Relaxed surfaces of RbPbAt3 (R3c)

Miller indices refer to the conventional cell with roughly a = 8.9 Å, c = 22.5 Å. A slab's termination, or an adsorbate's site, needn't be the most stable one. Unless it was free, the lattice is the bulk crystal's, which may come from another functional.

A (01-15) slab (24 At, 8 Pb and 8 Rb atoms), relaxed in r2SCAN+rVV10 with the first 15 atoms held:
40
Lattice="9.0154 0 0 4.5077 14.8254 0 0 0 30.4565" pbc="T T F"
Rb 9.015 13.114 12.61
At 6.27 6.637 12.85
At 12.665 13.493 13.154
At 1.888 5.333 13.562
Pb 9.015 7.95 14.013
Rb 9.015 2.274 14.48
At 7.253 10.623 14.72
At 5.366 2.654 15.024
At 11.635 9.319 15.432
Pb 4.508 11.936 15.883
Rb 4.508 6.261 16.351
At 6.27 14.61 16.591
At 8.158 6.64 16.895
At 10.903 13.306 17.303
Pb 4.508 1.097 17.754
At 7.231 8.001 7.851
Pb 8.688 10.647 8.559
At 10.616 13.461 9.109
At 3.635 5.241 9.259
At 6.349 11.863 10.147
Rb 9.094 5.749 10.195
Pb 13.272 14.669 10.345
Rb 4.555 8.634 10.367
At 7.306 2.575 10.928
At 10.037 9.506 11.111
At 2.518 1.285 11.647
Pb 4.404 3.873 12.046
At 2.416 3.636 17.961
Rb 9.313 10.036 18.444
At 5.674 10.884 18.806
At 7.123 2.785 18.862
At 2.706 7.391 19.724
Pb 9.072 5.072 19.932
Rb 4.607 14.66 20.112
At 3.868 0.125 20.705
Rb 4.37 3.907 21.24
At 6.83 6.921 21.265
Pb 4.357 9.484 21.253
At 11.206 11.634 21.435
At 9.834 3.352 22.368

A (0001) slab (36 At, 12 Pb and 12 Rb atoms), relaxed in r2SCAN+rVV10 with the first 38 atoms held:
60
Lattice="9.0154 0 0 0 15.6151 0 0 0 37.2118" pbc="T T F"
Rb 0 0 12.745
Rb 4.508 7.808 12.745
At 3.65 0.073 13.404
At 7.128 3.125 13.404
At 2.746 4.61 13.404
At 8.158 7.88 13.404
At 2.62 10.932 13.404
At 7.253 12.418 13.404
Pb 0 5.205 15.054
Pb 4.508 13.013 15.054
Rb 4.508 2.603 16.297
Rb 0 10.41 16.297
At 0.858 2.675 16.956
At 6.395 5.727 16.956
At 1.762 7.213 16.956
At 5.366 10.483 16.956
At 1.888 13.535 16.956
At 6.27 15.02 16.956
Pb 0 0 18.606
Pb 4.508 7.808 18.606
Rb 0 5.205 19.849
Rb 4.508 13.013 19.849
At 2.62 0.522 20.508
At 7.253 2.008 20.508
At 3.65 5.278 20.508
At 7.128 8.33 20.508
At 2.746 9.815 20.508
At 8.158 13.085 20.508
Pb 4.508 2.603 22.158
Pb 0 10.41 22.158
Rb 0 0 23.401
Rb 4.508 7.808 23.401
At 5.366 0.073 24.06
At 1.888 3.125 24.06
At 6.27 4.61 24.06
At 0.858 7.88 24.06
At 6.395 10.932 24.06
At 1.762 12.418 24.06
Pb 8.97 0.074 8.247
At 5.221 5.252 9.739
At 6.421 9.466 9.67
At 6.357 0.244 9.823
At 2.053 8.475 9.774
At 1.015 13.285 9.767
At 1.445 2.195 9.854
Rb 8.842 5.614 10.52
Rb 4.635 12.535 10.737
Pb 8.968 10.205 11.321
Pb 4.583 2.799 11.501
Pb 4.427 12.858 25.848
Pb 8.966 5.43 26.065
Rb 4.31 3.411 26.904
Rb 0.191 9.878 27.088
At 7.956 2.268 27.231
At 7.668 13.426 27.169
At 2.708 15.468 27.339
At 6.719 7.061 27.429
At 3.837 10.535 27.728
At 2.248 6.34 27.923
Pb 0.043 15.553 28.835
